Relaxed structures: F-43m ZnTe(110) on I41/amd TiO2(101)

3 cells of ZnTe(110) on 4 of TiO2(101), with [1-1-2] along [010]; the film is strained by +1.6% and −2.8% in the plane and +0.4% along its normal. The learned potential PET-MAD placed the film on the substrate, for up to three pairs of terminations. DFT then relaxed up to 6 Å on each side of the interface, with the rest of the substrate held and the rest of the film rigid, and the same atoms of each slab alone.

The strained slab of F-43m ZnTe(110) alone (27 Te and 27 Zn atoms), relaxed in r2SCAN+rVV10:
54
Lattice="-7.5706 0 0 0 -10.2416 0 0 0 30.72" pbc="T T F"
Te -3.522 -9.841 6.536
Te -0.998 -6.428 6.537
Te -6.046 -3.014 6.537
Zn -3.254 -7.404 7.281
Zn -0.73 -3.991 7.282
Zn -5.777 -0.577 7.281
Zn -7.452 -7.132 8.809
Zn -4.929 -3.718 8.81
Zn -2.405 -0.305 8.809
Te -7.452 -9.745 8.921
Te -4.929 -6.332 8.922
Te -2.405 -2.918 8.922
Te -3.65 -9.761 11.027
Te -1.127 -6.346 11.028
Te -6.175 -2.931 11.028
Zn -3.643 -7.151 11.072
Zn -1.119 -3.736 11.073
Zn -6.165 -0.321 11.072
Te -7.454 -9.75 13.201
Zn -7.443 -7.143 13.202
Te -4.93 -6.337 13.201
Zn -4.92 -3.729 13.202
Te -2.406 -2.923 13.201
Zn -2.396 -0.315 13.202
Te -3.668 -9.75 15.361
Zn -3.658 -7.143 15.362
Te -1.145 -6.337 15.361
Zn -1.134 -3.729 15.362
Te -6.192 -2.923 15.361
Zn -6.181 -0.315 15.362
Te -7.454 -9.75 17.52
Zn -7.443 -7.143 17.521
Te -4.93 -6.337 17.52
Zn -4.92 -3.729 17.521
Te -2.406 -2.923 17.52
Zn -2.396 -0.315 17.521
Zn -3.646 -7.149 19.649
Zn -1.122 -3.735 19.649
Zn -6.169 -0.321 19.649
Te -3.654 -9.759 19.693
Te -1.13 -6.345 19.693
Te -6.177 -2.932 19.693
Te -7.456 -9.744 21.798
Te -4.933 -6.33 21.798
Te -2.409 -2.916 21.798
Zn -7.456 -7.131 21.913
Zn -4.932 -3.717 21.913
Zn -2.409 -0.303 21.913
Zn -3.259 -7.401 23.439
Zn -0.735 -3.988 23.439
Zn -5.783 -0.574 23.439
Te -3.525 -9.84 24.184
Te -1.001 -6.426 24.184
Te -6.048 -3.012 24.184
